Relaxed structures: amorphous Ti61Bi18Ta11Al10 oxide

A learned potential made each cell by melting and quenching, and DFT then relaxed it at 0 K.

A cell of the glass, with its volume free (Al4Bi6O67Ta4Ti21), relaxed in r2SCAN+rVV10:
102
Lattice="10.7927 0 0 0 10.7927 0 0 0 10.7927" pbc="T T T"
Ti 3.2 8.097 0.196
O 0.598 10.207 0.223
O 5.994 5.601 0.431
O 8.078 4.431 0.521
O 1.306 7.383 0.461
O 1.722 1.632 0.553
Ta 5.849 0.973 0.804
Bi 2.871 3.372 0.897
Ti 9.986 4.349 0.933
O 7.077 7.755 1.034
O 5.399 2.929 1.081
O 1.182 4.886 1.077
Bi 10.217 8.657 1.187
O 3.034 9.619 1.231
O 9.852 1.182 1.58
O 9.427 6.243 1.566
O 5.618 9.971 1.605
Ti 7.65 6.011 1.652
O 8.338 9.796 1.777
O 7.198 1.31 2.243
Ti 1.562 6.429 2.289
O 3.266 7.03 2.333
O 4.383 1.02 2.508
O 9.743 3.743 2.59
Ti 6.872 8.948 2.653
Al 4.029 10.049 2.655
Ta 8.778 0.537 2.991
O 0.722 7.865 3.033
O 2.57 3.056 3.075
O 7.347 4.867 3.166
O 7.693 7.404 3.302
O 10.462 10.198 3.454
O 4.961 8.833 3.648
O 2.554 10.203 3.724
O 1.521 5.381 3.824
Ti 3.971 1.902 4.041
Al 3.882 7.463 3.992
Al 8.965 4.319 4.059
O 7.646 9.933 4.057
O 4.97 3.399 4.187
O 4.937 6.158 4.446
Ta 1.041 9.344 4.423
Ti 6.051 4.789 4.499
Ta 1.691 3.695 4.731
O 9.095 1.29 4.759
O 9.272 5.883 4.816
Al 8.627 7.523 4.802
O 10.596 3.6 5.029
O 2.494 7.88 5.062
O 4.993 0.992 5.31
O 2.452 1.954 5.295
O 7.889 3.513 5.303
O 10.212 8.198 5.405
O 7.356 7.859 5.982
Bi 6.546 9.949 6.022
Ti 9.462 2.382 6.152
O 2.541 4.473 6.226
Bi 0.088 6.209 6.241
O 1.156 10.057 6.25
O 6.62 5.353 6.252
O 5.013 8.442 6.742
O 0.112 1.734 6.932
Ti 4.597 1.386 7.078
O 5.333 3.218 7.085
Ti 7.074 3.667 7.101
Ti 6.05 6.95 7.059
Bi 2.88 8.603 7.244
O 3.401 10.723 7.182
Ti 1.741 0.953 7.254
O 9.501 4.327 7.377
O 8.076 2.057 7.462
O 9.319 6.929 7.671
O 3.082 2.339 7.838
O 4.476 6.02 7.837
O 8.013 9.936 7.752
O 5.931 0.61 7.907
Ti 3.469 4.167 7.932
Bi 9.897 9.054 8.273
O 1.138 7.078 8.383
Ti 8.953 5.4 8.658
O 7.259 4.491 8.768
O 6.687 7.149 8.79
Ti 7.688 0.722 8.875
O 1.42 0.57 8.957
O 2.062 4.494 8.985
O 9.379 0.514 9.499
O 4.733 4.164 9.567
O 2.754 9.139 9.587
Ti 4.977 6.146 9.732
Ti 1.294 6.019 9.795
O 10.256 5.553 9.927
O 8.832 8.402 10.012
O 6.93 1.99 10.166
Ti 6.935 8.532 10.194
O 6.763 10.369 10.224
O 3.249 6.25 10.35
O 4.994 7.996 10.381
Ti 2.462 0.028 10.54
O 10.354 3.012 10.542
O 4.166 0.825 10.606
Ti 6.359 3.798 10.598
Ti 10.629 1.227 10.754

A cell of the glass, with its volume free (Al3Bi7O67Ta4Ti21), relaxed in r2SCAN+rVV10:
102
Lattice="10.9875 0 0 0 10.9875 0 0 0 10.9875" pbc="T T T"
O 9.935 0.664 0.01
O 6.618 10.756 0.043
Ti 5.774 5.547 0.243
Ti 4.483 10.687 0.176
O 2.801 0.413 0.347
O 4.877 1.655 0.322
Al 6.371 2.598 0.266
O 8.929 8.582 0.276
Ti 2.489 5.14 0.368
Ti 3.077 2.124 0.984
O 6.488 4.096 1.213
O 7.234 1.713 1.657
O 3.508 4.018 1.73
O 1.901 6.216 1.674
O 7.03 8.834 1.725
O 10.896 9.119 1.693
O 1.291 2.251 1.791
O 6.036 6.306 1.934
Bi 9.472 1.719 2.003
O 4.873 10.426 1.97
Ti 6.793 10.965 2.063
Ti 8.978 8.669 2.299
O 9.385 6.929 2.434
O 8.623 10.706 2.49
O 2.205 10.516 2.835
O 3.568 1.798 2.932
Ti 6.72 4.748 2.999
O 8.45 4.373 3.148
Ti 6.323 7.707 3.214
Ti 0.707 9.486 3.208
Ti 1.651 1.258 3.26
O 10.942 0.477 3.42
Ti 1.851 6.219 3.537
Ti 3.775 3.664 3.555
Al 9.626 5.613 3.597
O 0.339 5.304 3.691
O 3.74 5.613 3.713
O 6.256 0.321 3.824
O 5.685 3.446 3.842
O 1.578 7.992 3.808
O 4.868 8.329 4.022
O 7.821 8.388 3.977
O 10.02 9.241 4.14
Bi 4.193 10.541 4.106
O 8.882 1.713 4.273
O 6.441 6.102 4.349
O 2.245 3.593 4.567
Ti 9.458 0.08 4.82
O 2.092 1.008 5.042
Bi 6.762 1.886 5.224
O 9.153 6.182 5.184
Ti 9.219 7.918 5.45
Bi 4.595 6.49 5.542
O 2.245 6.196 5.692
O 4.736 1.187 5.852
O 8.006 10.721 5.934
O 4.163 4.27 6.146
O 10.7 0.136 6.168
Ti 2.256 4.306 6.341
O 10.78 8.025 6.323
Ti 1.303 0.853 6.606
Al 1.139 7.093 6.792
O 8.015 8.194 6.813
O 5.383 9.648 6.759
O 1.426 2.696 6.987
O 2.67 10.657 7.13
O 0.648 5.437 7.352
Ti 7.088 9.828 7.377
O 6.501 3.204 7.49
Ta 4.577 0.379 7.583
O 2.113 8.173 7.781
O 5.364 5.794 7.973
O 6.407 0.514 8.101
O 9.306 1.482 8.101
Ta 4.832 3.967 8.165
O 2.859 4.299 8.247
Bi 7.732 6.455 8.268
O 3.973 2.046 8.381
O 8.99 4.355 8.393
Ti 8.075 2.775 8.487
O 1.048 0.756 8.744
O 6.557 8.459 8.803
Ti 1.941 9.728 8.806
Ti 1.796 2.635 8.945
Ti 10.736 5.078 8.884
O 8.391 10.042 9.128
O 9.812 6.673 9.222
O 3.945 10.275 9.201
Ta 9.973 0.14 9.289
O 0.24 3.298 9.346
Bi 4.182 7.819 9.285
O 0.09 9.484 9.261
O 5.494 3.968 9.982
O 7.733 2.5 10.161
O 1.075 5.607 10.222
O 2.309 8.663 10.284
O 6.96 6.626 10.424
O 2.534 3.267 10.58
Ta 7.171 8.991 10.588
O 3.995 6.058 10.76
Bi 0.118 7.798 10.78
O 5.147 8.758 10.952

A cell of the glass, with its volume free (Al3Bi6O63Ta3Ti21), relaxed in r2SCAN+rVV10:
96
Lattice="10.6634 0 0 0 10.6634 0 0 0 10.6634" pbc="T T T"
O 5.669 2.233 0.381
O 9.261 6.254 0.353
O 10.191 0.373 0.514
O 5.434 7.531 0.455
Bi 7.984 0.73 0.554
Ti 3.314 8.179 0.573
Al 6.358 8.972 0.83
O 1.546 8.929 0.917
O 5.205 5.139 1.065
O 3.161 1.114 1.161
O 5.547 10.494 1.288
Ti 0.017 2.201 1.618
O 7.942 9.393 1.552
Ti 5.407 3.394 1.739
Bi 2.42 5.121 1.91
O 9.569 3.953 1.991
O 3.56 7.164 2.127
Ta 9.369 5.872 2.174
O 8.98 1.54 2.329
Ti 5.429 6.544 2.396
O 1.337 3.226 2.455
O 6.935 3.505 2.548
O 1.005 0.914 2.605
O 3.766 3.511 2.608
O 0.594 6.098 2.598
O 7.468 6.439 2.572
O 5.922 8.471 2.722
Ti 2.706 1.877 2.803
O 9.593 7.828 2.825
Bi 1.015 9.43 3.116
O 3.163 9.737 3.145
Ti 4.86 10.2 3.131
O 4.696 1.406 3.34
Ta 7.896 8.408 3.296
Bi 8.509 3.051 3.838
O 4.97 5.812 3.902
O 2.377 5.312 4.151
O 8.299 9.934 4.247
O 9.519 5.35 4.251
Ti 0.625 5.872 4.634
O 2.453 1.84 4.69
O 0.789 7.741 4.742
O 5.53 10.119 4.833
O 6.322 3.22 5.131
O 7.22 7.886 5.229
O 10.275 1.411 5.387
Ti 3.859 5.376 5.447
Bi 4.752 1.642 5.548
Al 7.113 9.807 5.615
O 0.49 4.014 5.788
O 1.32 9.945 5.891
Ti 1.147 2.256 5.96
O 7.431 0.847 6.123
O 3.701 3.728 6.2
Ti 0.255 8.491 6.416
O 5.625 5.653 6.451
O 8.001 5.531 6.607
O 0.021 6.426 6.573
O 2.929 6.392 6.571
Ti 6.699 4.024 6.656
O 8.517 3.121 6.861
Ti 9.674 4.781 6.864
Ti 6.815 7.077 6.915
O 9.445 9.633 6.86
Ta 9.07 1.211 6.96
O 2.491 1.417 7.178
O 6.777 9.19 7.28
O 3.923 9.602 7.258
Ti 2.268 10.202 7.447
O 0.1 1.995 7.74
O 5.672 3.042 7.778
O 1.302 8.473 7.919
Ti 3.887 3.421 8.19
O 1.939 3.824 8.231
Bi 1.753 6.13 8.324
O 8.257 7.347 8.26
O 5.508 7.379 8.429
Ti 5.261 9.509 8.549
O 9.83 4.977 8.618
Ti 8.386 9.247 8.586
O 8.62 0.52 8.709
O 5.415 0.561 8.883
O 4.16 4.962 9.03
Ti 1.437 2.214 9.057
O 1.501 0.165 9.179
Al 8.628 6.011 9.411
O 3.373 2.191 9.499
O 6.993 5.354 9.502
O 9.812 8.806 9.656
Ti 5.411 6.103 9.786
O 6.978 9.337 9.849
O 2.934 6.935 10.12
O 4.037 9.555 10.109
Ti 0.473 9.808 10.314
Ti 4.44 0.893 10.554
O 0.58 2.664 10.566

A cell of the glass, with its volume free (Al4Bi6O67Ta4Ti21), relaxed in r2SCAN+rVV10:
102
Lattice="10.856 0 0 0 10.856 0 0 0 10.856" pbc="T T T"
O 0.369 1.552 0.063
Al 8.829 4.011 0.287
O 0.654 5.537 0.4
O 7.577 9.306 0.587
O 1.908 10.145 0.632
O 2.647 7.412 0.868
Ti 3.972 4.067 0.986
O 7.25 4.181 0.992
Ta 1.825 1.237 1.129
O 6.186 0.857 1.188
O 2.258 3.148 1.284
O 3.782 0.957 1.529
Ta 7.035 7.605 1.549
O 9.127 0.554 1.561
Bi 0.889 8.519 1.643
O 9.881 3.998 1.719
O 5.077 5.495 1.716
O 9.165 7.489 1.735
O 5.241 8.026 1.879
Ti 7.572 10.68 1.872
Ti 1.064 4.672 2.146
Ti 3.844 6.92 2.382
O 2.755 5.239 2.47
Ti 6.576 4.47 2.561
O 5.09 3.16 2.662
O 1.162 0.763 2.799
Ta 5.029 1.201 2.922
O 7.416 6.227 2.876
O 7.422 9.113 3.007
O 0.367 6.295 3.07
O 2.369 8.185 3.194
Ti 9.416 6.864 3.411
O 7.722 3.287 3.46
Ti 9.517 3.529 3.52
O 4.787 10.212 3.54
O 6.896 0.737 3.583
O 0.687 3.504 3.576
O 10.566 8.483 3.938
O 4.274 6.66 4.188
O 9.349 5.144 4.417
Ti 6.296 9.742 4.423
O 3.876 1.669 4.484
O 9.708 1.979 4.614
Bi 1.016 1.59 4.812
Ta 1.482 7.466 4.792
Bi 3.795 4.341 5.213
O 1.919 5.737 5.248
O 6.156 8.12 5.24
O 6.625 4.982 5.318
O 8.597 7.392 5.253
Ti 9.814 8.895 5.625
O 8 10 5.602
Bi 7.798 1.441 5.656
O 2.867 8.334 5.788
Ti 8.076 5.587 5.922
Ti 4.439 7.459 5.896
O 5.733 0.072 5.958
O 10.671 10.507 5.979
Ti 4.367 1.226 6.24
O 2.046 3.375 6.223
O 0.27 7.704 6.256
O 5.042 2.849 6.647
O 4.211 5.835 6.819
O 9.068 4.302 6.929
Ti 7.161 8.475 6.997
O 2.807 1.008 7.109
Bi 0.736 4.868 7.09
O 5.257 8.49 7.287
O 9.253 1.459 7.467
O 7.517 6.662 7.62
O 9.195 9.031 7.551
Ti 10.105 10.753 7.788
O 7.173 2.87 8.143
Ti 2.144 2.127 8.445
O 0.547 3.055 8.407
Ti 8.859 3.161 8.388
O 0.871 0.142 8.496
O 3.442 3.446 8.548
O 2.055 5.939 8.523
Ti 5.317 2.95 8.685
O 3.239 9.336 8.681
O 5.279 1.136 8.825
Ti 3.999 5.617 8.768
O 6.922 9.024 8.773
O 5.749 4.835 8.982
Al 4.968 8.847 9.035
Al 7.198 5.794 9.213
O 4.538 7.148 9.377
O 8.682 4.866 9.569
Ti 1.895 9.854 9.582
O 9.395 10.585 9.663
Bi 8.813 8.525 9.788
O 0.902 8.234 9.935
O 2.811 1.084 9.997
O 8.883 2.493 10.25
Ti 1.777 6.509 10.318
O 4.948 9.903 10.466
Ti 4.774 0.766 10.59
O 3.301 5.168 10.559
O 7.126 6.845 10.646
O 4.867 2.922 10.677
Al 9.606 1.031 10.81

A cell of the glass, with its volume free (Al4Bi6O67Ta4Ti21), relaxed in r2SCAN+rVV10:
102
Lattice="10.7412 0 0 0 10.7412 0 0 0 10.7412" pbc="T T T"
Bi 0.251 1.621 0.001
O 4.118 3.05 0.04
Ta 8.627 6.251 0.084
O 4.69 7.373 0.098
Bi 2.498 9.525 0.197
O 5.761 9.985 0.275
Ti 5.596 4.363 0.463
O 7.21 5.197 0.643
O 10.436 5.533 0.632
O 8.914 9.652 0.589
O 2.03 7.227 1.06
O 0.775 10.452 1.144
O 1.428 2.729 1.245
Ti 7.916 2.443 1.375
O 4.684 0.977 1.524
Ti 2.816 3.831 1.484
O 4.306 5.251 1.455
O 9.539 1.319 1.609
Ti 3.722 7.113 1.71
O 8.785 7.066 1.883
Al 9.9 10.349 1.894
O 3.883 9.015 1.956
O 6.171 3.426 2.085
Al 5.332 10.113 2.16
O 7.047 1.159 2.339
O 8.58 3.854 2.506
Al 5.272 2.021 2.931
O 3.676 2.952 2.903
O 1.918 4.734 2.869
Bi 10.485 5.224 2.943
O 6.515 8.967 2.898
Ti 7.61 7.591 3.178
O 6.703 6.048 3.533
O 9.767 9.782 3.548
Ti 7.119 4.272 3.643
O 3.669 6.828 3.61
O 4.966 0.367 3.853
O 0.147 3.427 4.048
O 0.621 7.52 4.23
O 2.231 1.313 4.297
O 6.047 2.888 4.42
Ta 2.272 3.166 4.378
O 2.767 9.194 4.648
Bi 7.657 0.781 4.76
O 8.486 7.823 4.788
Ta 2.415 7.229 4.881
Ti 10.163 8.728 4.986
Ti 3.537 10.729 5.045
O 8.305 4.07 5.053
O 3.741 3.323 5.511
O 9.552 1.509 5.622
Ti 9.845 3.315 5.649
O 2.024 5.466 5.586
O 1.136 3.034 6.139
O 0.379 9.784 6.211
Bi 6.53 8.202 6.297
O 7.747 9.989 6.32
Ti 5.449 3.158 6.362
O 5.679 5.038 6.413
O 10.316 5.091 6.405
O 6.48 1.477 6.456
O 4.729 9.986 6.499
O 2.868 0.837 6.67
O 2.984 7.691 6.686
O 10.369 7.624 6.894
Bi 0.705 1.078 7.169
O 7.81 6.651 7.232
Ti 1.388 4.592 7.263
Al 6.943 0.222 7.719
O 9.745 3.017 7.738
Ti 9.596 6.156 7.694
O 6.926 3.56 7.806
O 4.461 2.803 7.929
O 3.05 5.387 8.023
Ti 6.499 5.417 7.985
Ti 0.605 8.825 8.018
Ti 3.814 10.677 8.023
O 5.433 7.126 8.146
Ti 3.54 7.21 8.273
O 1.893 10.078 8.361
O 1.869 3.207 8.512
O 7.085 9.287 8.557
O 5.492 0.555 8.724
O 8.179 1.015 8.722
O 0.427 5.47 8.664
O 10.112 9.861 8.795
Ta 8.315 2.865 8.913
Ti 3.526 3.803 9.048
O 4.077 8.995 8.965
O 8.402 5.164 9.095
O 1.79 7.619 9.174
O 5.303 4.911 9.437
O 9.741 7.433 9.544
Ti 8.676 9.093 9.691
O 3.347 0.721 9.903
Ti 5.721 8.538 9.908
Ti 1.144 6.153 10.328
O 7.394 7.66 10.369
Ti 5.036 1.22 10.475
O 6.672 2.524 10.523
O 9.189 3.034 10.615
O 2.326 4.889 10.554

A cell of the glass, with its volume free (Al3Bi7O67Ta4Ti21), relaxed in r2SCAN+rVV10:
102
Lattice="10.8659 0 0 0 10.8659 0 0 0 10.8659" pbc="T T T"
Ta 0.041 3.17 0.153
Ti 4.736 9.022 0.16
O 6.53 8.247 0.309
Ti 1.37 9.156 0.276
O 1.854 2.365 0.626
O 0.993 7.464 0.7
Ti 7.499 9.853 0.722
O 8.589 0.536 0.779
O 0.688 4.949 0.751
O 3.047 9.586 0.914
O 5.478 5.841 0.975
O 9.158 3.568 1.127
O 5.813 10.464 1.082
O 6.434 3.355 1.299
Ti 4.652 4.244 1.454
O 10.839 1.653 1.796
O 9.674 6.559 1.812
Ti 9.97 10.835 1.927
O 4.468 8.108 2.044
O 8.664 9.134 1.971
O 0.609 9.737 2.147
O 3.484 5.565 2.347
Ta 1.83 1.923 2.59
O 3.53 2.93 2.644
Bi 1.43 6.048 2.583
O 7.341 6.068 2.572
O 2.843 0.353 2.735
Bi 5.296 1.092 2.797
Ta 5.421 6.634 2.818
Al 3.433 9.432 2.811
Bi 7.875 3.802 2.946
O 0.993 3.752 2.992
Ti 8.478 7.437 3.109
O 7.478 1.566 3.328
O 5.451 4.57 3.421
O 6.659 8.156 3.357
O 2.2 8.502 3.685
O 9.827 10.821 3.75
O 4.815 10.048 3.869
Ti 0.558 9.226 3.971
O 10.265 7.84 4.104
O 1.176 1.66 4.462
Ti 4.081 3.7 4.483
O 4.485 6.877 4.57
Al 6.162 9.231 4.624
Ti 8.458 0.818 4.765
O 4.631 1.897 4.767
O 9.52 3.173 4.755
Ti 0.541 3.607 4.783
O 8.218 6.851 4.932
O 0.167 5.407 5.045
O 2.477 4.119 5.145
O 7.417 10.315 5.094
O 0.696 10.014 5.589
Ti 9.996 6.692 5.777
O 7.3 1.994 5.966
O 4.994 3.818 6.077
Ti 0.688 0.851 6.163
O 6.136 8.318 6.151
O 9.643 1.011 6.282
Ti 4.601 7.155 6.343
Ti 5.586 2.001 6.478
O 0.465 2.912 6.637
O 5.995 5.924 6.796
Al 7.512 6.894 6.75
Bi 9.089 3.15 6.895
O 8.917 5.618 6.919
O 0.433 7.452 6.931
O 8.822 8.24 7.021
O 4.901 0.362 7.137
O 2.13 0.539 7.244
O 3.674 8.582 7.332
O 3.617 6.043 7.528
Bi 1.605 4.716 7.742
Ti 5.075 4.488 7.858
Ti 10.297 8.524 8.006
Bi 6.731 9.689 7.969
O 5.984 2.874 8.099
Ti 3.455 10.514 8.099
O 3.405 3.595 8.271
O 10.362 10.36 8.265
O 6.889 7.546 8.535
Ti 2.952 7.441 8.849
O 1.687 6.275 9.306
O 1.199 3.231 9.378
O 5.921 5.077 9.386
O 2.059 9.061 9.351
O 5.038 9.804 9.369
O 3.322 0.845 9.533
O 10.044 7.721 9.645
O 8.043 9.995 9.739
Ti 9.606 0.22 9.766
O 9.769 2.036 9.782
Ti 2.918 2.544 9.824
O 10.001 4.614 9.804
Ti 6.445 6.693 10.118
O 4.338 7.398 10.064
Bi 7.674 3.737 10.342
O 8.082 5.948 10.63
O 4.141 3.443 10.829
Ta 10.166 6.256 10.863
O 10.861 10.43 10.86
